Relaxed surfaces of Hg3Ti4Re4Nb4 (I4/mmm)

Miller indices refer to the conventional cell with roughly a = 3.2 Å, c = 51.4 Å. A slab's termination, or an adsorbate's site, needn't be the most stable one. Unless it was free, the lattice is the bulk crystal's, which may come from another functional.

A (001) slab (3 Hg, 4 Nb, 4 Re and 4 Ti atoms), relaxed in r2SCAN:
15
Lattice="3.1808 0 0 0 3.1808 0 0 0 38.1157" pbc="T T F"
Hg 0 0 7.444
Ti 1.59 1.59 9.309
Re 0 0 10.818
Nb 1.59 1.59 12.376
Nb 0 0 14.167
Re 1.59 1.59 15.727
Ti 0 0 17.214
Hg 1.59 1.59 19.058
Ti 0 0 20.901
Re 1.59 1.59 22.389
Nb 0 0 23.948
Nb 1.59 1.59 25.739
Re 0 0 27.298
Ti 1.59 1.59 28.807
Hg 0 0 30.672

A (001) slab with H added as an adsorbate (1 H, 12 Hg, 16 Nb, 16 Re and 16 Ti atoms), relaxed in r2SCAN with the first 32 atoms held:
61
Lattice="6.3616 0 0 0 6.3616 0 0 0 38.1157" pbc="T T F"
Hg 0 0 6.194
Hg 3.181 0 6.194
Hg 0 3.181 6.194
Hg 3.181 3.181 6.194
Ti 1.59 1.59 8.059
Ti 4.771 1.59 8.059
Ti 1.59 4.771 8.059
Ti 4.771 4.771 8.059
Re 0 0 9.568
Re 3.181 0 9.568
Re 0 3.181 9.568
Re 3.181 3.181 9.568
Nb 1.59 1.59 11.126
Nb 4.771 1.59 11.126
Nb 1.59 4.771 11.126
Nb 4.771 4.771 11.126
Nb 0 0 12.917
Nb 3.181 0 12.917
Nb 0 3.181 12.917
Nb 3.181 3.181 12.917
Re 1.59 1.59 14.477
Re 4.771 1.59 14.477
Re 1.59 4.771 14.477
Re 4.771 4.771 14.477
Ti 0 0 15.964
Ti 3.181 0 15.964
Ti 0 3.181 15.964
Ti 3.181 3.181 15.964
Hg 1.59 1.59 17.808
Hg 4.771 1.59 17.808
Hg 1.59 4.771 17.808
Hg 4.771 4.771 17.808
Ti 0.002 0 19.659
Ti 3.184 0 19.659
Ti 0.002 3.181 19.659
Ti 3.184 3.181 19.659
Re 1.594 1.59 21.146
Re 4.776 1.59 21.145
Re 1.594 4.771 21.144
Re 4.775 4.771 21.147
Nb 0.007 0.001 22.706
Nb 3.186 0.001 22.706
Nb 0.007 3.18 22.706
Nb 3.186 3.18 22.706
Nb 1.591 1.59 24.506
Nb 4.777 1.59 24.5
Nb 1.601 4.771 24.497
Nb 4.789 4.771 24.492
Re 0.013 0.003 26.068
Re 3.189 0.003 26.053
Re 0.013 3.178 26.068
Re 3.189 3.178 26.053
Ti 4.71 1.59 27.542
Ti 1.659 4.771 27.532
Ti 4.798 4.771 27.547
Ti 1.576 1.59 27.639
Hg 3.261 3.199 29.424
Hg 6.335 3.298 29.371
Hg 6.335 6.244 29.371
Hg 3.261 6.343 29.424
H 0.892 1.59 29.664

A (001) slab with H added as an adsorbate (1 H, 12 Hg, 16 Nb, 16 Re and 16 Ti atoms), relaxed in r2SCAN with the first 32 atoms held:
61
Lattice="6.3616 0 0 0 6.3616 0 0 0 38.1157" pbc="T T F"
Hg 0 0 6.194
Hg 3.181 0 6.194
Hg 0 3.181 6.194
Hg 3.181 3.181 6.194
Ti 1.59 1.59 8.059
Ti 4.771 1.59 8.059
Ti 1.59 4.771 8.059
Ti 4.771 4.771 8.059
Re 0 0 9.568
Re 3.181 0 9.568
Re 0 3.181 9.568
Re 3.181 3.181 9.568
Nb 1.59 1.59 11.126
Nb 4.771 1.59 11.126
Nb 1.59 4.771 11.126
Nb 4.771 4.771 11.126
Nb 0 0 12.917
Nb 3.181 0 12.917
Nb 0 3.181 12.917
Nb 3.181 3.181 12.917
Re 1.59 1.59 14.477
Re 4.771 1.59 14.477
Re 1.59 4.771 14.477
Re 4.771 4.771 14.477
Ti 0 0 15.964
Ti 3.181 0 15.964
Ti 0 3.181 15.964
Ti 3.181 3.181 15.964
Hg 1.59 1.59 17.808
Hg 4.771 1.59 17.808
Hg 1.59 4.771 17.808
Hg 4.771 4.771 17.808
Ti 0 0 19.659
Ti 3.181 0.001 19.659
Ti 0.001 3.181 19.659
Ti 3.181 3.181 19.659
Re 1.591 1.591 21.147
Re 4.773 1.591 21.145
Re 1.591 4.773 21.145
Re 4.772 4.772 21.148
Nb 0.002 0.002 22.707
Nb 3.181 0.002 22.707
Nb 0.002 3.181 22.707
Nb 3.182 3.182 22.706
Nb 1.588 1.588 24.505
Nb 4.773 1.594 24.499
Nb 1.594 4.773 24.499
Nb 4.78 4.78 24.493
Re 3.182 3.182 26.049
Re 0.006 0.006 26.07
Re 3.182 0.005 26.062
Re 0.005 3.182 26.062
Ti 4.723 1.63 27.537
Ti 1.63 4.723 27.537
Ti 1.584 1.584 27.636
Ti 4.785 4.785 27.557
Hg 6.295 6.295 29.331
Hg 3.218 3.218 29.429
Hg 6.33 3.273 29.408
Hg 3.273 6.33 29.408
H 1.265 1.265 29.675

A (001) slab with H added as an adsorbate (1 H, 12 Hg, 16 Nb, 16 Re and 16 Ti atoms), relaxed in r2SCAN with the first 32 atoms held:
61
Lattice="6.3616 0 0 0 6.3616 0 0 0 38.1157" pbc="T T F"
Hg 0 0 6.194
Hg 3.181 0 6.194
Hg 0 3.181 6.194
Hg 3.181 3.181 6.194
Ti 1.59 1.59 8.059
Ti 4.771 1.59 8.059
Ti 1.59 4.771 8.059
Ti 4.771 4.771 8.059
Re 0 0 9.568
Re 3.181 0 9.568
Re 0 3.181 9.568
Re 3.181 3.181 9.568
Nb 1.59 1.59 11.126
Nb 4.771 1.59 11.126
Nb 1.59 4.771 11.126
Nb 4.771 4.771 11.126
Nb 0 0 12.917
Nb 3.181 0 12.917
Nb 0 3.181 12.917
Nb 3.181 3.181 12.917
Re 1.59 1.59 14.477
Re 4.771 1.59 14.477
Re 1.59 4.771 14.477
Re 4.771 4.771 14.477
Ti 0 0 15.964
Ti 3.181 0 15.964
Ti 0 3.181 15.964
Ti 3.181 3.181 15.964
Hg 1.59 1.59 17.808
Hg 4.771 1.59 17.808
Hg 1.59 4.771 17.808
Hg 4.771 4.771 17.808
Ti 0 0 19.662
Ti 3.181 0 19.662
Ti 0 3.18 19.662
Ti 3.181 3.18 19.662
Re 1.59 1.589 21.148
Re 4.771 1.59 21.149
Re 1.59 4.771 21.148
Re 4.771 4.77 21.149
Nb 0 3.18 22.709
Nb 3.181 3.18 22.709
Nb 0 6.361 22.71
Nb 3.181 6.361 22.71
Nb 1.59 1.589 24.501
Nb 4.771 1.588 24.507
Nb 1.59 4.771 24.502
Nb 4.771 4.773 24.507
Re 0.001 3.18 26.063
Re 3.18 3.18 26.063
Re 0.003 6.361 26.072
Re 3.178 6.361 26.072
Ti 1.59 1.62 27.552
Ti 4.771 1.57 27.579
Ti 1.59 4.736 27.552
Ti 4.771 4.792 27.58
Hg 3.191 3.18 29.422
Hg 6.351 3.18 29.422
Hg 3.265 6.36 29.451
Hg 6.277 6.36 29.451
H 1.59 0.006 30.305

A (001) slab with H added as an adsorbate (1 H, 12 Hg, 16 Nb, 16 Re and 16 Ti atoms), relaxed in r2SCAN with the first 32 atoms held:
61
Lattice="6.3616 0 0 0 6.3616 0 0 0 38.1157" pbc="T T F"
Hg 0 0 6.194
Hg 3.181 0 6.194
Hg 0 3.181 6.194
Hg 3.181 3.181 6.194
Ti 1.59 1.59 8.059
Ti 4.771 1.59 8.059
Ti 1.59 4.771 8.059
Ti 4.771 4.771 8.059
Re 0 0 9.568
Re 3.181 0 9.568
Re 0 3.181 9.568
Re 3.181 3.181 9.568
Nb 1.59 1.59 11.126
Nb 4.771 1.59 11.126
Nb 1.59 4.771 11.126
Nb 4.771 4.771 11.126
Nb 0 0 12.917
Nb 3.181 0 12.917
Nb 0 3.181 12.917
Nb 3.181 3.181 12.917
Re 1.59 1.59 14.477
Re 4.771 1.59 14.477
Re 1.59 4.771 14.477
Re 4.771 4.771 14.477
Ti 0 0 15.964
Ti 3.181 0 15.964
Ti 0 3.181 15.964
Ti 3.181 3.181 15.964
Hg 1.59 1.59 17.808
Hg 4.771 1.59 17.808
Hg 1.59 4.771 17.808
Hg 4.771 4.771 17.808
Ti 0 0 19.662
Ti 3.181 0 19.662
Ti 0 3.181 19.662
Ti 3.181 3.181 19.662
Re 1.59 1.59 21.149
Re 4.771 1.59 21.148
Re 1.59 4.771 21.148
Re 4.771 4.771 21.152
Nb 0.001 0.001 22.71
Nb 3.18 0.001 22.71
Nb 0.001 3.18 22.71
Nb 3.18 3.18 22.71
Nb 1.59 1.59 24.507
Nb 4.771 1.59 24.504
Nb 1.59 4.771 24.504
Nb 4.771 4.771 24.499
Re 0.001 0.001 26.066
Re 3.18 0.001 26.066
Re 0.001 3.18 26.066
Re 3.18 3.18 26.066
Ti 4.771 1.59 27.533
Ti 1.59 4.771 27.533
Ti 1.59 1.59 27.633
Ti 4.771 4.771 27.578
Hg 3.229 3.229 29.394
Hg 6.314 3.229 29.394
Hg 3.229 6.314 29.394
Hg 6.314 6.314 29.394
H 1.59 1.59 29.676
